Relaxed structures: β-AlIn0.5Ga0.5O3/β-Al0.75In0.5Ga0.75O3 on β-In0.5Ga1.5O3(001)

Each layer is strained to the substrate's lattice, and an alloy is one ordered cell. In a superlattice, the layers' middles were held while the interfaces relaxed.

Bulk beta-Al0.75In0.5Ga0.75O3, strained in its (001) plane (Al0.75In0.5Ga0.75O3), relaxed in r2SCAN:
{"group": "Pm", "cell": {"a": 5.822, "b": 3.133, "c": 12.618, "beta": 102.98}, "sites": [["Al", "1a", 0.2136, 0, 0.9186], ["Al", "1b", 0.2982, 0.5, 0.1438], ["Al", "1b", 0.7073, 0.5, 0.8538], ["Ga", "1a", 0.7886, 0, 0.0823], ["Ga", "1b", 0.2024, 0.5, 0.4055], ["Ga", "1b", 0.7959, 0.5, 0.595], ["In", "1a", 0.3308, 0, 0.6668], ["In", "1a", 0.6674, 0, 0.3354], ["O", "1a", 0.1075, 0, 0.1463], ["O", "1a", 0.2572, 0, 0.4869], ["O", "1a", 0.4498, 0, 0.8445], ["O", "1a", 0.5419, 0, 0.1567], ["O", "1a", 0.7394, 0, 0.514], ["O", "1a", 0.9039, 0, 0.8551], ["O", "1b", 0.0987, 0.5, 0.6688], ["O", "1b", 0.2525, 0.5, 0.992], ["O", "1b", 0.4002, 0.5, 0.3076], ["O", "1b", 0.6005, 0.5, 0.6939], ["O", "1b", 0.7447, 0.5, 0.0026], ["O", "1b", 0.8995, 0.5, 0.3302]]}

A superlattice of the two layers (18 Al, 12 Ga, 10 In and 60 O atoms), relaxed in r2SCAN:
100
Lattice="12.618 0 0 0 3.133 0 6.1306 0 28.2698" pbc="T T T"
O 1.675 0 0.545
O 8.31 1.567 0.565
Al 11.321 0 1.229
Ga 4.862 1.567 1.158
O 12.187 1.567 1.446
O 5.814 0 1.473
Al 1.428 1.567 1.652
In 7.986 0 1.882
O 3.35 1.567 2.255
O 10.07 0 2.558
O 1.267 0 3.062
O 7.973 1.567 3.411
In 3.346 0 3.78
Al 9.85 1.567 4.017
O 5.514 0 4.199
O 11.676 1.567 4.231
Ga 12.626 0 4.474
Ga 6.467 1.567 4.516
O 9.608 0 5.128
O 2.991 1.567 5.103
O 7.003 1.567 6.233
O 13.017 0 6.283
Ga 3.545 1.567 6.821
Al 10.004 0 6.885
O 4.5 0 7.132
O 10.879 1.567 7.106
Al 12.736 1.567 7.365
In 6.674 0 7.55
O 2.051 1.567 7.944
O 8.761 0 8.225
O 12.58 0 8.747
O 6.663 1.567 9.08
In 2.052 0 9.459
Al 8.542 1.567 9.686
O 4.212 0 9.868
O 10.369 1.567 9.898
Ga 11.321 0 10.154
Ga 5.16 1.567 10.188
O 8.298 0 10.796
O 14.293 1.567 10.776
O 5.699 1.567 11.906
O 11.693 0 11.972
Al 8.704 0 12.544
Ga 14.844 1.567 12.496
O 3.184 0 12.803
O 9.566 1.567 12.771
Al 11.412 1.567 13.058
In 5.368 0 13.224
O 13.344 1.567 13.618
O 7.477 0 13.895
O 11.228 0 14.468
O 5.374 1.567 14.744
In 13.349 0 15.13
Al 7.288 1.567 15.332
O 15.527 0 15.531
O 9.138 1.567 15.57
Al 9.989 0 15.803
Ga 3.86 1.567 15.845
O 7.043 0 16.443
O 13.008 1.567 16.442
O 10.372 0 17.551
O 4.416 1.567 17.558
Al 7.42 0 18.199
Ga 13.566 1.567 18.155
O 8.277 1.567 18.424
O 14.519 0 18.462
Al 10.127 1.567 18.656
In 16.701 0 18.875
O 12.044 1.567 19.242
O 6.187 0 19.544
O 9.937 0 20.091
O 16.699 1.567 20.393
In 12.041 0 20.76
Al 5.998 1.567 20.98
O 14.223 0 21.173
O 7.848 1.567 21.211
Al 8.704 0 21.434
Ga 15.177 1.567 21.483
O 5.752 0 22.085
O 11.713 1.567 22.077
O 9.085 0 23.185
O 15.741 1.567 23.193
Al 6.133 0 23.836
Ga 12.278 1.567 23.787
O 13.233 0 24.094
O 6.989 1.567 24.058
Al 8.839 1.567 24.291
In 15.417 0 24.514
O 10.756 1.567 24.878
O 17.519 0 25.184
O 8.649 0 25.726
O 15.413 1.567 26.034
In 10.753 0 26.398
Al 17.328 1.567 26.629
O 12.935 0 26.807
O 6.559 1.567 26.851
Al 7.415 0 27.068
Ga 13.887 1.567 27.121
O 17.084 0 27.737
O 10.43 1.567 27.716
